Relaxed structures from a DFT study of the Σ53 (950)[001] symmetric tilt grain boundary in fcc Al

They can include metastable forms and reference structures, such as a clean host or a free molecule. Learned potentials proposed many of the starting structures, and made any amorphous part.

One form of the boundary (Al172), relaxed in r2SCAN:
172
Lattice="3.9947 0 0 0 20.5637 0 0 0 34.3552" pbc="T T T"
Al 1.997 12.225 0.105
Al 0 7.752 0.324
Al 1.997 3.309 0.429
Al 0 19.413 0.626
Al 1.997 14.938 0.862
Al 0 10.473 1.101
Al 1.997 6.009 1.259
Al 0 1.561 1.38
Al 1.997 17.654 1.611
Al 0 13.191 1.851
Al 1.997 8.721 2.082
Al 0 4.273 2.202
Al 1.997 20.373 2.361
Al 0 15.908 2.6
Al 1.997 11.433 2.835
Al 0 6.972 3.032
Al 1.997 2.53 3.137
Al 0 18.621 3.357
Al 1.997 14.162 3.591
Al 0 9.68 3.833
Al 1.997 5.233 3.99
Al 0 0.771 4.095
Al 1.997 16.875 4.343
Al 0 12.418 4.564
Al 1.997 7.936 4.819
Al 0 3.494 4.917
Al 1.997 19.578 5.092
Al 0 15.135 5.348
Al 1.997 10.65 5.562
Al 0 6.207 5.741
Al 1.997 1.763 5.799
Al 0 17.846 6.112
Al 1.997 13.393 6.33
Al 0 8.879 6.592
Al 1.997 4.442 6.72
Al 0 20.551 6.796
Al 1.997 16.138 7.07
Al 0 11.658 7.235
Al 1.997 7.15 7.629
Al 0 2.711 7.66
Al 1.997 18.803 7.864
Al 0 14.386 8.088
Al 1.997 9.798 8.289
Al 1.997 0.977 8.378
Al 0 5.369 8.38
Al 0 17.15 8.942
Al 1.997 12.67 9.084
Al 1.997 3.471 9.644
Al 0 19.821 9.557
Al 0 7.896 9.683
Al 0 10.879 9.749
Al 1.997 15.391 9.701
Al 1.997 0.597 10.891
Al 0 5.109 10.938
Al 0 13.753 10.995
Al 1.997 18.178 10.956
Al 1.997 9.539 11.082
Al 0 2.389 11.555
Al 1.997 6.868 11.697
Al 0 11.259 12.261
Al 1.997 15.651 12.259
Al 0 20.08 12.35
Al 1.997 4.104 12.551
Al 0 8.521 12.775
Al 1.997 12.992 12.979
Al 0 17.432 13.01
Al 1.997 1.376 13.404
Al 0 5.856 13.569
Al 1.997 10.269 13.843
Al 0 14.723 13.919
Al 1.997 19.161 14.048
Al 0 3.111 14.309
Al 1.997 7.565 14.527
Al 0 12.045 14.84
Al 1.997 16.488 14.899
Al 0 0.368 15.077
Al 1.997 4.853 15.291
Al 0 9.296 15.547
Al 1.997 13.775 15.723
Al 0 18.218 15.821
Al 1.997 2.136 16.075
Al 0 6.593 16.296
Al 1.997 11.053 16.544
Al 0 15.515 16.65
Al 1.997 19.962 16.806
Al 0 3.88 17.048
Al 1.997 8.339 17.283
Al 0 12.812 17.502
Al 1.997 17.254 17.607
Al 0 1.151 17.804
Al 1.997 5.626 18.04
Al 0 10.091 18.278
Al 1.997 14.555 18.437
Al 0 19.003 18.557
Al 1.997 2.91 18.789
Al 0 7.372 19.028
Al 1.997 11.843 19.26
Al 0 16.291 19.38
Al 1.997 0.191 19.539
Al 0 4.656 19.777
Al 1.997 9.131 20.013
Al 0 13.591 20.21
Al 1.997 18.034 20.315
Al 0 1.943 20.534
Al 1.997 6.402 20.769
Al 0 10.884 21.011
Al 1.997 15.33 21.167
Al 0 19.793 21.272
Al 1.997 3.688 21.521
Al 0 8.146 21.742
Al 1.997 12.627 21.996
Al 0 17.07 22.094
Al 1.997 0.986 22.27
Al 0 5.429 22.525
Al 1.997 9.914 22.74
Al 0 14.357 22.918
Al 1.997 18.801 22.977
Al 0 2.717 23.29
Al 1.997 7.17 23.507
Al 0 11.685 23.769
Al 1.997 16.122 23.898
Al 0 0.012 23.974
Al 1.997 4.426 24.248
Al 0 8.906 24.413
Al 1.997 13.414 24.807
Al 0 17.853 24.837
Al 1.997 1.761 25.042
Al 0 6.178 25.265
Al 1.997 10.766 25.467
Al 0 15.194 25.558
Al 1.997 19.587 25.556
Al 0 3.414 26.12
Al 1.997 7.893 26.262
Al 0 0.743 26.735
Al 1.997 17.093 26.822
Al 1.997 5.173 26.879
Al 0 9.685 26.926
Al 0 12.668 26.861
Al 1.997 2.386 28.134
Al 0 15.455 28.116
Al 1.997 19.967 28.068
Al 0 6.811 28.173
Al 1.997 11.025 28.26
Al 0 18.175 28.733
Al 1.997 13.696 28.874
Al 1.997 4.912 29.437
Al 0 9.305 29.439
Al 0 0.484 29.528
Al 1.997 16.46 29.729
Al 0 12.043 29.952
Al 0 3.132 30.188
Al 1.997 7.571 30.157
Al 1.997 19.188 30.581
Al 0 14.708 30.747
Al 1.997 10.294 31.021
Al 0 5.84 31.097
Al 1.997 1.403 31.225
Al 0 17.452 31.487
Al 1.997 12.999 31.705
Al 0 8.519 32.018
Al 1.997 4.075 32.076
Al 0 20.196 32.255
Al 1.997 15.711 32.469
Al 0 11.268 32.725
Al 1.997 6.788 32.9
Al 0 2.346 32.998
Al 1.997 18.428 33.252
Al 0 13.97 33.474
Al 1.997 9.511 33.722
Al 0 5.049 33.827
Al 1.997 0.602 33.983
Al 0 16.683 34.225

One form of the boundary (Al168), relaxed in r2SCAN:
168
Lattice="3.9947 0 0 0 20.5637 0 0 0 33.531" pbc="T T T"
Al 0.999 15.306 0.259
Al 2.996 10.871 0.391
Al 0.999 6.437 0.493
Al 2.996 1.943 0.703
Al 0.999 18.017 0.996
Al 2.996 13.568 1.224
Al 0.999 9.141 1.326
Al 2.996 4.687 1.43
Al 0.999 0.182 1.709
Al 2.996 16.266 2.013
Al 0.999 11.836 2.191
Al 2.996 7.396 2.264
Al 0.999 2.916 2.401
Al 2.996 18.997 2.705
Al 0.999 14.531 3.014
Al 2.996 10.1 3.123
Al 0.999 5.653 3.192
Al 2.996 1.15 3.418
Al 0.999 17.243 3.739
Al 2.996 12.809 3.949
Al 0.999 8.373 4.008
Al 2.996 3.919 4.071
Al 0.999 19.977 4.456
Al 2.996 15.487 4.785
Al 0.999 11.044 4.937
Al 2.996 6.599 4.974
Al 0.999 2.139 5.081
Al 2.996 18.26 5.407
Al 0.999 13.77 5.837
Al 0.999 4.873 5.92
Al 2.996 9.304 5.887
Al 2.996 0.399 6.181
Al 0.999 16.429 6.492
Al 2.996 3.151 6.627
Al 0.999 7.53 6.611
Al 2.996 11.983 6.599
Al 0.999 19.337 7.28
Al 0.999 1.486 7.834
Al 2.996 5.675 7.884
Al 0.999 10.094 7.888
Al 2.996 14.57 7.891
Al 2.996 17.556 7.947
Al 2.996 2.894 9.139
Al 0.999 7.363 9.154
Al 2.996 11.838 9.17
Al 2.996 20.516 9.22
Al 0.999 16.273 9.302
Al 0.999 4.674 9.801
Al 2.996 9.142 9.861
Al 0.999 13.612 9.926
Al 2.996 18.042 10.463
Al 0.999 1.857 10.605
Al 2.996 6.404 10.771
Al 0.999 10.864 10.82
Al 2.996 15.285 11.001
Al 0.999 19.782 11.24
Al 2.996 3.704 11.648
Al 0.999 8.181 11.743
Al 2.996 12.617 11.814
Al 0.999 17.046 12.057
Al 2.996 0.942 12.279
Al 0.999 5.445 12.536
Al 2.996 9.901 12.627
Al 0.999 14.331 12.757
Al 2.996 18.82 13.078
Al 0.999 2.712 13.315
Al 2.996 7.191 13.481
Al 0.999 11.631 13.566
Al 2.996 16.066 13.761
Al 0.999 20.558 14.021
Al 2.996 4.484 14.304
Al 0.999 8.934 14.428
Al 2.996 13.36 14.538
Al 0.999 17.829 14.763
Al 2.996 1.748 15.023
Al 0.999 6.228 15.255
Al 2.996 10.661 15.363
Al 0.999 15.101 15.496
Al 2.996 19.596 15.762
Al 0.999 3.506 16.032
Al 2.996 7.961 16.212
Al 0.999 12.393 16.306
Al 2.996 16.858 16.475
Al 0.999 0.789 16.748
Al 2.996 5.258 17.025
Al 0.999 9.692 17.157
Al 2.996 14.126 17.258
Al 0.999 18.621 17.469
Al 2.996 2.547 17.762
Al 0.999 6.996 17.989
Al 2.996 11.422 18.091
Al 0.999 15.877 18.195
Al 2.996 20.382 18.475
Al 0.999 4.298 18.778
Al 2.996 8.728 18.957
Al 0.999 13.168 19.029
Al 2.996 17.648 19.166
Al 0.999 1.566 19.47
Al 2.996 6.033 19.78
Al 0.999 10.464 19.888
Al 2.996 14.911 19.958
Al 0.999 19.414 20.183
Al 2.996 3.321 20.504
Al 0.999 7.754 20.715
Al 2.996 12.191 20.773
Al 0.999 16.644 20.837
Al 2.996 0.587 21.222
Al 0.999 5.077 21.55
Al 2.996 9.52 21.702
Al 0.999 13.964 21.739
Al 2.996 18.425 21.847
Al 0.999 2.304 22.172
Al 2.996 6.794 22.602
Al 0.999 11.26 22.653
Al 2.996 15.69 22.685
Al 0.999 20.165 22.947
Al 2.996 4.135 23.258
Al 0.999 8.581 23.364
Al 2.996 13.034 23.377
Al 0.999 17.412 23.393
Al 2.996 1.227 24.045
Al 0.999 14.889 24.65
Al 2.996 19.078 24.599
Al 0.999 3.008 24.713
Al 0.999 5.994 24.656
Al 2.996 10.47 24.654
Al 0.999 8.725 25.936
Al 2.996 13.2 25.92
Al 0.999 17.67 25.905
Al 0.999 0.048 25.986
Al 2.996 4.291 26.068
Al 0.999 11.422 26.626
Al 2.996 15.89 26.567
Al 2.996 6.952 26.691
Al 0.999 2.522 27.229
Al 2.996 18.707 27.371
Al 0.999 14.16 27.537
Al 2.996 9.699 27.586
Al 0.999 5.279 27.766
Al 2.996 0.782 28.005
Al 0.999 16.86 28.414
Al 2.996 12.383 28.509
Al 0.999 7.946 28.579
Al 2.996 3.518 28.822
Al 0.999 19.622 29.045
Al 2.996 15.118 29.302
Al 0.999 10.663 29.393
Al 2.996 6.233 29.523
Al 0.999 1.744 29.843
Al 2.996 17.852 30.081
Al 0.999 13.373 30.247
Al 2.996 8.933 30.331
Al 0.999 4.497 30.526
Al 2.996 0.006 30.786
Al 0.999 16.08 31.069
Al 2.996 11.63 31.193
Al 0.999 7.204 31.303
Al 2.996 2.735 31.528
Al 0.999 18.815 31.788
Al 2.996 14.335 32.02
Al 0.999 9.902 32.128
Al 2.996 5.463 32.262
Al 0.999 0.968 32.527
Al 2.996 17.058 32.798
Al 0.999 12.602 32.978
Al 2.996 8.171 33.072
Al 0.999 3.706 33.241
Al 2.996 19.774 33.513

One form of the boundary (Al166), relaxed in r2SCAN:
166
Lattice="3.9947 0 0 0 20.5637 0 0 0 33.1763" pbc="T T T"
Al 0.999 11.19 0.248
Al 2.996 6.727 0.412
Al 0.999 2.276 0.576
Al 2.996 18.362 0.746
Al 0.999 13.896 1.001
Al 2.996 9.449 1.207
Al 0.999 4.983 1.373
Al 2.996 0.527 1.536
Al 0.999 16.612 1.737
Al 2.996 12.155 2.009
Al 0.999 7.694 2.164
Al 2.996 3.236 2.33
Al 0.999 19.345 2.481
Al 2.996 14.862 2.749
Al 0.999 10.418 2.985
Al 2.996 5.942 3.132
Al 0.999 1.493 3.307
Al 2.996 17.582 3.459
Al 0.999 13.12 3.757
Al 2.996 8.683 3.894
Al 0.999 4.198 4.109
Al 2.996 20.32 4.25
Al 0.999 15.825 4.482
Al 2.996 11.377 4.78
Al 0.999 6.916 4.871
Al 2.996 2.471 5.045
Al 0.999 18.594 5.141
Al 2.996 14.091 5.531
Al 0.999 9.652 5.755
Al 2.996 5.131 5.868
Al 0.999 0.718 6.041
Al 2.996 16.821 6.161
Al 2.996 7.907 6.519
Al 0.999 12.355 6.507
Al 0.999 3.423 6.924
Al 2.996 19.571 6.995
Al 0.999 15.09 7.268
Al 0.999 6.049 7.556
Al 2.996 1.666 7.689
Al 2.996 10.452 7.651
Al 0.999 17.85 7.71
Al 2.996 13.474 8.362
Al 2.996 16.201 8.938
Al 2.996 4.248 8.991
Al 2.996 7.128 8.961
Al 0.999 20.407 8.976
Al 0.999 11.761 9.103
Al 0.999 8.97 9.434
Al 0.999 17.669 10.234
Al 2.996 1.599 10.252
Al 0.999 14.716 10.345
Al 0.999 6.044 10.388
Al 2.996 10.602 10.59
Al 2.996 19.463 10.909
Al 0.999 3.383 11.009
Al 2.996 7.9 11.431
Al 0.999 12.308 11.664
Al 2.996 16.64 11.721
Al 0.999 0.636 11.877
Al 2.996 5.101 12.067
Al 0.999 9.586 12.331
Al 2.996 14.029 12.431
Al 0.999 18.489 12.756
Al 2.996 2.412 12.879
Al 0.999 6.861 13.102
Al 2.996 11.322 13.325
Al 0.999 15.742 13.441
Al 2.996 20.235 13.647
Al 0.999 4.139 13.822
Al 2.996 8.611 14.116
Al 0.999 13.07 14.303
Al 2.996 17.501 14.448
Al 0.999 1.421 14.605
Al 2.996 5.879 14.83
Al 0.999 10.344 15.077
Al 2.996 14.799 15.223
Al 0.999 19.268 15.42
Al 2.996 3.171 15.596
Al 0.999 7.624 15.848
Al 2.996 12.089 16.042
Al 0.999 16.54 16.188
Al 2.996 0.45 16.368
Al 0.999 4.919 16.583
Al 2.996 9.374 16.837
Al 0.999 13.837 17
Al 2.996 18.288 17.164
Al 0.999 2.201 17.334
Al 2.996 6.668 17.589
Al 0.999 11.115 17.795
Al 2.996 15.581 17.961
Al 0.999 20.037 18.124
Al 2.996 3.952 18.326
Al 0.999 8.409 18.597
Al 2.996 12.869 18.753
Al 0.999 17.328 18.918
Al 2.996 1.218 19.07
Al 0.999 5.702 19.337
Al 2.996 10.146 19.573
Al 0.999 14.622 19.72
Al 2.996 19.07 19.895
Al 0.999 2.982 20.047
Al 2.996 7.443 20.345
Al 0.999 11.88 20.483
Al 2.996 16.366 20.697
Al 0.999 0.244 20.839
Al 2.996 4.739 21.07
Al 0.999 9.187 21.369
Al 2.996 13.647 21.459
Al 0.999 18.093 21.634
Al 2.996 1.97 21.729
Al 0.999 6.473 22.119
Al 2.996 10.912 22.343
Al 0.999 15.433 22.456
Al 2.996 19.845 22.629
Al 0.999 3.742 22.749
Al 2.996 8.209 23.096
Al 0.999 12.657 23.107
Al 2.996 17.14 23.513
Al 0.999 0.993 23.584
Al 2.996 5.474 23.856
Al 2.996 14.515 24.144
Al 0.999 10.112 24.239
Al 2.996 2.714 24.298
Al 0.999 18.898 24.277
Al 0.999 7.09 24.95
Al 0.999 4.362 25.526
Al 0.999 13.436 25.549
Al 2.996 0.157 25.565
Al 0.999 16.316 25.579
Al 2.996 8.803 25.691
Al 2.996 11.594 26.022
Al 2.996 2.894 26.822
Al 0.999 18.965 26.841
Al 2.996 5.847 26.933
Al 2.996 14.52 26.976
Al 0.999 9.962 27.178
Al 0.999 1.101 27.498
Al 2.996 17.181 27.598
Al 0.999 12.664 28.02
Al 0.999 3.924 28.309
Al 2.996 8.256 28.252
Al 2.996 19.927 28.465
Al 0.999 15.463 28.655
Al 2.996 10.978 28.919
Al 0.999 6.535 29.019
Al 2.996 2.075 29.344
Al 0.999 18.152 29.467
Al 2.996 13.703 29.69
Al 0.999 9.242 29.913
Al 2.996 4.822 30.029
Al 0.999 0.329 30.236
Al 2.996 16.424 30.41
Al 0.999 11.953 30.704
Al 2.996 7.494 30.891
Al 0.999 3.063 31.037
Al 2.996 19.143 31.193
Al 0.999 14.685 31.418
Al 2.996 10.22 31.665
Al 0.999 5.765 31.812
Al 2.996 1.296 32.008
Al 0.999 17.393 32.184
Al 2.996 12.94 32.436
Al 0.999 8.474 32.63
Al 2.996 4.023 32.777
Al 0.999 20.114 32.956
Al 2.996 15.644 33.172

The cleaved cell (Al172), relaxed in r2SCAN with forces of up to 0.13 eV/Å left:
172
Lattice="3.9947 0 0 0 20.5637 0 0 0 47.3552" pbc="T T F"
Al 1.997 0.572 7.003
Al 0 5.046 7.183
Al 1.997 9.508 7.38
Al 0 13.977 7.575
Al 0 2.342 7.755
Al 1.997 18.493 7.751
Al 1.997 6.807 7.945
Al 0 11.268 8.135
Al 1.997 15.738 8.306
Al 0 20.173 8.674
Al 1.997 4.071 8.849
Al 0 8.523 9.033
Al 1.997 12.991 9.216
Al 0 17.455 9.374
Al 1.997 1.381 9.625
Al 0 5.824 9.814
Al 1.997 10.279 10.002
Al 0 14.736 10.184
Al 1.997 19.176 10.431
Al 0 3.071 10.589
Al 1.997 7.52 10.777
Al 0 11.979 10.972
Al 1.997 16.444 11.131
Al 0 0.349 11.371
Al 1.997 4.811 11.56
Al 0 9.266 11.741
Al 1.997 13.724 11.918
Al 0 18.187 12.123
Al 1.997 2.102 12.337
Al 0 6.556 12.521
Al 1.997 11.016 12.699
Al 0 15.479 12.861
Al 1.997 19.953 13.088
Al 0 3.849 13.291
Al 1.997 8.311 13.484
Al 0 12.763 13.665
Al 1.997 17.221 13.845
Al 0 1.138 14.07
Al 1.997 5.608 14.264
Al 0 10.074 14.458
Al 1.997 14.531 14.629
Al 0 18.995 14.82
Al 1.997 2.902 15.037
Al 0 7.367 15.23
Al 1.997 11.83 15.424
Al 0 16.277 15.594
Al 1.997 0.191 15.791
Al 0 4.658 16.008
Al 1.997 9.132 16.196
Al 0 13.582 16.387
Al 1.997 18.029 16.536
Al 0 1.95 16.769
Al 1.997 6.405 16.979
Al 0 10.88 17.18
Al 1.997 15.326 17.357
Al 0 19.804 17.505
Al 1.997 3.703 17.733
Al 0 8.156 17.917
Al 1.997 12.632 18.148
Al 0 17.076 18.29
Al 1.997 0.998 18.495
Al 0 5.443 18.719
Al 1.997 9.928 18.894
Al 0 14.36 19.08
Al 1.997 18.81 19.178
Al 0 2.74 19.49
Al 1.997 7.189 19.688
Al 0 11.688 19.898
Al 1.997 16.126 20.057
Al 0 0.033 20.181
Al 1.997 4.455 20.445
Al 0 8.928 20.581
Al 1.997 13.424 20.926
Al 0 17.861 21
Al 1.997 1.783 21.247
Al 0 6.202 21.456
Al 1.997 10.788 21.622
Al 0 15.205 21.717
Al 1.997 19.595 21.757
Al 0 3.444 22.31
Al 1.997 7.927 22.443
Al 0 0.771 22.936
Al 0 12.696 23.045
Al 1.997 17.101 23.001
Al 1.997 5.201 23.075
Al 0 9.727 23.087
Al 1.997 2.414 24.31
Al 0 15.483 24.28
Al 1.997 20.008 24.269
Al 0 6.819 24.354
Al 1.997 11.052 24.419
Al 0 18.209 24.912
Al 1.997 13.726 25.045
Al 1.997 4.923 25.639
Al 0 9.313 25.599
Al 0 0.506 25.733
Al 1.997 16.484 25.899
Al 0 12.065 26.109
Al 0 3.143 26.429
Al 1.997 7.579 26.355
Al 1.997 19.21 26.775
Al 0 14.736 26.91
Al 1.997 10.315 27.175
Al 0 5.844 27.298
Al 1.997 1.407 27.457
Al 0 17.471 27.667
Al 1.997 13.022 27.865
Al 0 8.529 28.177
Al 1.997 4.078 28.276
Al 0 20.21 28.462
Al 1.997 15.725 28.637
Al 0 11.28 28.86
Al 1.997 6.794 29.065
Al 0 2.35 29.207
Al 1.997 18.438 29.438
Al 0 13.985 29.622
Al 1.997 9.522 29.85
Al 0 5.045 29.999
Al 1.997 0.598 30.175
Al 0 16.687 30.377
Al 1.997 12.231 30.586
Al 0 7.747 30.819
Al 1.997 3.3 30.968
Al 0 19.414 31.159
Al 1.997 14.94 31.347
Al 0 10.473 31.564
Al 1.997 5.995 31.761
Al 0 1.548 31.931
Al 1.997 17.649 32.125
Al 0 13.184 32.318
Al 1.997 8.713 32.536
Al 0 4.249 32.726
Al 1.997 20.356 32.897
Al 0 15.89 33.091
Al 1.997 11.42 33.285
Al 0 6.939 33.51
Al 1.997 2.481 33.69
Al 0 18.592 33.871
Al 1.997 14.131 34.065
Al 0 9.671 34.267
Al 1.997 5.197 34.494
Al 0 0.734 34.656
Al 1.997 16.838 34.834
Al 0 12.384 35.018
Al 1.997 7.905 35.233
Al 0 3.443 35.437
Al 1.997 19.548 35.615
Al 0 15.093 35.795
Al 1.997 10.631 35.984
Al 0 6.162 36.224
Al 1.997 1.697 36.384
Al 0 17.802 36.578
Al 1.997 13.353 36.766
Al 0 8.894 36.924
Al 1.997 4.454 37.171
Al 0 20.561 37.353
Al 1.997 16.105 37.541
Al 0 11.663 37.731
Al 1.997 7.174 37.981
Al 0 2.709 38.139
Al 1.997 18.805 38.322
Al 0 14.352 38.506
Al 1.997 9.892 38.681
Al 0 5.457 39.049
Al 1.997 0.986 39.22
Al 0 17.089 39.411
Al 0 8.211 39.604
Al 1.997 12.624 39.6
Al 1.997 3.695 39.78
Al 0 19.79 39.975
Al 1.997 15.328 40.172
Al 0 10.853 40.353

The cleaved cell (Al172), relaxed in r2SCAN with forces of up to 0.13 eV/Å left:
172
Lattice="3.9947 0 0 0 20.5637 0 0 0 47.3552" pbc="T T F"
Al 1.997 0.524 6.546
Al 0 5.002 6.732
Al 0 13.913 7.111
Al 0 2.294 7.292
Al 1.997 18.442 7.285
Al 1.997 6.723 7.532
Al 1.997 15.687 7.832
Al 0 11.271 7.866
Al 0 20.13 8.212
Al 1.997 4.021 8.387
Al 0 8.542 8.408
Al 1.997 12.972 8.786
Al 0 17.42 8.913
Al 1.997 1.339 9.165
Al 0 5.789 9.358
Al 1.997 10.246 9.495
Al 0 14.721 9.719
Al 1.997 19.144 9.963
Al 0 3.048 10.113
Al 1.997 7.543 10.243
Al 0 11.968 10.553
Al 1.997 16.423 10.67
Al 0 0.319 10.907
Al 1.997 4.794 11.101
Al 0 9.25 11.229
Al 1.997 13.713 11.466
Al 0 18.165 11.663
Al 1.997 2.088 11.873
Al 0 6.549 12.023
Al 1.997 10.99 12.22
Al 0 15.463 12.409
Al 1.997 19.934 12.631
Al 0 3.838 12.821
Al 1.997 8.295 12.98
Al 0 12.748 13.208
Al 1.997 17.207 13.38
Al 0 1.133 13.599
Al 1.997 5.604 13.777
Al 0 10.049 13.968
Al 1.997 14.508 14.178
Al 0 18.98 14.352
Al 1.997 2.895 14.567
Al 0 7.358 14.742
Al 1.997 11.816 14.954
Al 0 16.26 15.136
Al 1.997 0.185 15.32
Al 0 4.654 15.531
Al 1.997 9.117 15.712
Al 0 13.566 15.926
Al 1.997 18.017 16.072
Al 0 1.944 16.299
Al 1.997 6.4 16.501
Al 0 10.866 16.705
Al 1.997 15.315 16.893
Al 0 19.799 17.037
Al 1.997 3.699 17.259
Al 0 8.145 17.441
Al 1.997 12.616 17.677
Al 0 17.07 17.826
Al 1.997 0.993 18.022
Al 0 5.437 18.246
Al 1.997 9.918 18.416
Al 0 14.343 18.607
Al 1.997 18.806 18.712
Al 0 2.735 19.018
Al 1.997 7.185 19.209
Al 0 11.678 19.422
Al 1.997 16.118 19.589
Al 0 0.031 19.714
Al 1.997 4.451 19.97
Al 0 8.924 20.102
Al 1.997 13.415 20.453
Al 0 17.856 20.539
Al 1.997 1.782 20.778
Al 0 6.199 20.978
Al 1.997 10.785 21.144
Al 0 15.196 21.247
Al 1.997 19.59 21.291
Al 0 3.444 21.837
Al 1.997 7.927 21.966
Al 0 0.776 22.463
Al 1.997 17.083 22.524
Al 1.997 5.208 22.596
Al 0 9.728 22.612
Al 0 12.687 22.567
Al 1.997 2.422 23.844
Al 0 15.49 23.809
Al 1.997 20.025 23.801
Al 0 6.83 23.879
Al 1.997 11.056 23.941
Al 0 18.221 24.437
Al 1.997 13.725 24.575
Al 0 9.324 25.127
Al 1.997 4.937 25.159
Al 0 0.518 25.264
Al 1.997 16.497 25.422
Al 0 12.067 25.642
Al 0 3.158 25.947
Al 1.997 7.596 25.878
Al 1.997 19.225 26.299
Al 0 14.745 26.437
Al 1.997 10.323 26.708
Al 0 5.862 26.82
Al 1.997 1.426 26.978
Al 0 17.483 27.195
Al 1.997 13.028 27.395
Al 0 8.543 27.707
Al 1.997 4.096 27.799
Al 0 20.226 27.984
Al 1.997 15.739 28.161
Al 0 11.288 28.396
Al 1.997 6.81 28.589
Al 0 2.369 28.728
Al 1.997 18.454 28.958
Al 0 13.995 29.152
Al 1.997 9.538 29.387
Al 0 5.067 29.525
Al 1.997 0.615 29.689
Al 0 16.702 29.902
Al 1.997 12.244 30.121
Al 0 7.769 30.357
Al 1.997 3.321 30.488
Al 0 19.43 30.675
Al 1.997 14.958 30.874
Al 0 10.484 31.106
Al 1.997 6.019 31.287
Al 0 1.564 31.444
Al 1.997 17.668 31.643
Al 0 13.204 31.853
Al 1.997 8.735 32.081
Al 0 4.275 32.242
Al 1.997 20.376 32.406
Al 0 15.909 32.615
Al 1.997 11.44 32.834
Al 0 6.968 33.048
Al 1.997 2.503 33.193
Al 0 18.616 33.378
Al 1.997 14.152 33.598
Al 0 9.69 33.825
Al 1.997 5.219 34.012
Al 0 0.755 34.162
Al 1.997 16.868 34.351
Al 0 12.405 34.566
Al 1.997 7.925 34.782
Al 0 3.458 34.945
Al 1.997 19.577 35.122
Al 0 15.126 35.321
Al 1.997 10.664 35.531
Al 0 6.177 35.749
Al 1.997 1.716 35.896
Al 0 17.838 36.081
Al 1.997 13.383 36.292
Al 0 8.899 36.498
Al 1.997 4.451 36.676
Al 0 0.018 36.86
Al 1.997 16.155 37.059
Al 0 11.7 37.29
Al 1.997 7.157 37.532
Al 0 2.706 37.644
Al 1.997 18.841 37.826
Al 0 14.414 38.034
Al 1.997 9.918 38.195
Al 0 5.423 38.536
Al 1.997 0.996 38.736
Al 0 17.132 38.92
Al 1.997 12.716 39.101
Al 1.997 3.683 39.298
Al 0 8.142 39.253
Al 0 19.816 39.493
Al 1.997 15.392 39.695
Al 0 10.925 39.96
Al 1.997 9.259 40.809
